Relaxed point defects in ZnMn2O4 (I41/amd)

Each is one defect in a periodic cell, named by the atoms that it adds and removes. Nearby atoms may have rearranged, and its site needn't be the most stable one. Unless it was free, the lattice is the bulk crystal's, which may come from another functional.

One Mn vacancy (Mn23O48Zn12, net moment 5 μB), relaxed in r2SCAN+U:
83
Lattice="-2.8247 -8.5693 -4.6326 8.5932 -2.8962 -4.6326 -14.2902 -2.8008 13.8979" pbc="T T T"
O 2.929 -11.319 -6.956
O 5.759 -8.761 -6.976
Mn 1.466 -10.016 -6.932
Mn 4.336 -10.049 -6.88
O -1.262 -10.013 -4.656
O 1.314 -10.015 -4.679
Mn 5.74 -5.752 -4.679
O 7.016 -4.305 -4.674
Mn 0.023 -8.593 -4.586
O 1.306 -7.163 -4.577
O 4.468 -7.168 -4.613
Zn 2.895 -4.297 -3.53
O -2.835 -8.371 -2.367
O 0.022 -5.874 -2.363
O -0.021 -8.447 -2.277
Mn 1.469 -7.175 -2.318
O 2.891 -5.872 -2.32
O 2.876 -2.739 -2.295
Mn -1.409 -7.152 -2.242
Zn 0.017 -4.296 -1.156
Zn -5.618 -10.025 -1.11
O -4.247 -6.99 -0.387
O -1.425 -6.994 -0.384
Mn -2.833 -5.738 -0.087
Mn -2.845 -11.399 0.017
O -1.557 -4.275 0.023
Mn 2.859 -2.88 0.018
O -4.225 -10.199 0.149
O 1.581 -4.314 0.051
Zn -5.618 -7.154 1.039
Zn -0.037 -7.151 1.029
Zn -5.651 -12.798 1.158
Zn -0.013 -1.434 1.178
Mn -4.232 -9.965 2.214
O -2.842 -5.61 2.208
O -2.853 -2.991 2.231
O -8.53 -11.283 2.347
Mn -9.974 -9.989 2.346
Mn -7.106 -9.964 2.338
O -8.56 -8.671 2.329
O -5.664 -8.662 2.319
O -5.695 -5.582 2.307
O 0.011 -5.622 2.325
Mn -4.269 -4.287 2.272
Mn -1.416 -4.304 2.298
O -5.695 -11.276 2.415
O -2.774 -8.737 2.354
O 0.015 -3.005 2.365
Zn -2.808 -7.144 3.464
Zn -8.523 -12.824 3.597
Zn -8.617 -7.121 3.608
O -10.124 -9.988 4.586
O -6.963 -9.965 4.61
Mn -5.662 -8.542 4.619
Mn -5.67 -5.687 4.622
O -6.976 -4.272 4.561
O -4.393 -4.256 4.573
O -1.284 -4.341 4.568
Mn -5.7 -2.835 4.629
Mn -11.397 -11.394 4.671
O -6.954 -7.109 4.692
O -4.372 -7.112 4.685
O -4.437 -1.4 4.688
O -10.071 -12.84 4.906
O -9.995 -7.248 5.007
Zn -8.564 -9.927 5.76
O -11.376 -11.543 6.903
O -11.382 -8.385 6.95
Mn -9.997 -7.087 6.86
Mn -7.116 -7.094 6.94
O -8.58 -5.803 6.933
O -8.551 -8.384 6.995
O -5.689 -5.798 6.972
Zn -11.405 -9.97 8.124
O -9.871 -7.105 9.012
O -12.984 -7.086 9.234
Mn -14.263 -8.503 9.3
Mn -8.563 -5.689 9.268
O -9.846 -4.271 9.326
O -15.578 -9.953 9.548
O -14.281 -5.505 11.555
Mn -12.851 -4.22 11.595
O -11.427 -2.929 11.652
